Relaxed crystal structures

Yb2CuGe4O12 (P-1), relaxed in r2SCAN+U:
{"group": "P-1", "cell": {"a": 4.93, "b": 7.109, "c": 7.832, "alpha": 66.67, "beta": 87.35, "gamma": 77.67}, "sites": [["Yb", "2i", 0.0444, 0.7702, 0.4517], ["Cu", "1a", 0, 0, 0], ["Ge", "2i", 0.4192, 0.3813, 0.7916], ["Ge", "2i", 0.4604, 0.1644, 0.2237], ["O", "2i", 0.2503, 0.0125, 0.7963], ["O", "2i", 0.2184, 0.4245, 0.5993], ["O", "2i", 0.2521, 0.7724, 0.1955], ["O", "2i", 0.2665, 0.299, 0.0091], ["O", "2i", 0.2248, 0.0658, 0.39], ["O", "2i", 0.4071, 0.6569, 0.7147]]}

Cu2GeO4 (I41/amd), relaxed in r2SCAN+U:
{"group": "I4_1/amd", "origin": 2, "cell": {"a": 6.063, "c": 7.809}, "sites": [["Cu", "8c", 0, 0, 0], ["Ge", "4b", 0, 0.25, 0.375], ["O", "16h", 0, 0.0081, 0.2463]]}

Zn2GeO4 (I-42d), no spin, relaxed in r2SCAN+U:
{"group": "I-42d", "cell": {"a": 7.117, "c": 6.655}, "sites": [["Ge", "4a", 0, 0, 0], ["Zn", "8d", 0.3508, 0.25, 0.125], ["O", "16e", 0.2075, 1.0154, 0.1429]]}

Cu2GeO4 (P4/nmm), relaxed in r2SCAN+U:
{"group": "P4/nmm", "origin": 2, "cell": {"a": 6.917, "c": 3.626}, "sites": [["Cu", "4d", 0, 0, 0], ["Ge", "2b", 0.75, 0.25, 0.5], ["O", "8i", 0.25, 0.9666, 0.2442]]}

Cu4GeO6 (C222), relaxed in r2SCAN+U:
{"group": "C222", "cell": {"a": 4.102, "b": 14.669, "c": 4.133}, "sites": [["Ge", "2a", 0, 0, 0], ["Cu", "4g", 0, 0.3373, 0], ["Cu", "4h", 0, 0.1617, 0.5], ["O", "8l", 0.2376, 0.0749, 0.2365], ["O", "4k", 0.25, 0.25, 0.2531]]}

CuGeO3 (Cc), relaxed in r2SCAN+U:
{"group": "Cc", "cell": {"a": 8.768, "b": 4.947, "c": 5.346, "beta": 124.97}, "sites": [["Ge", "4a", 0, 0.2512, 0], ["Cu", "4a", 0.2897, 0.2503, 0.8669], ["O", "4a", 0.9165, 0.4646, 0.1876], ["O", "4a", 0.0434, 0.9312, 0.2122], ["O", "4a", 0.2413, 0.3817, 0.2212]]}

CuO (C2/c), relaxed in HSE06:
{"group": "C2/c", "cell": {"a": 9.169, "b": 9.149, "c": 7.689, "beta": 91.39}, "sites": [["Cu", "8f", 0.8566, 0.0021, 0.8759], ["Cu", "8f", 0.3864, 0.9926, 0.8729], ["Cu", "8f", 0.129, 0.2346, 0.8752], ["Cu", "8f", 0.1234, 0.7646, 0.8738], ["O", "8f", 0.1734, 0.024, 0.8744], ["O", "8f", 0.5952, 0.9482, 0.8794], ["O", "8f", 0.8337, 0.2171, 0.8735], ["O", "8f", 0.9109, 0.7923, 0.8785]]}
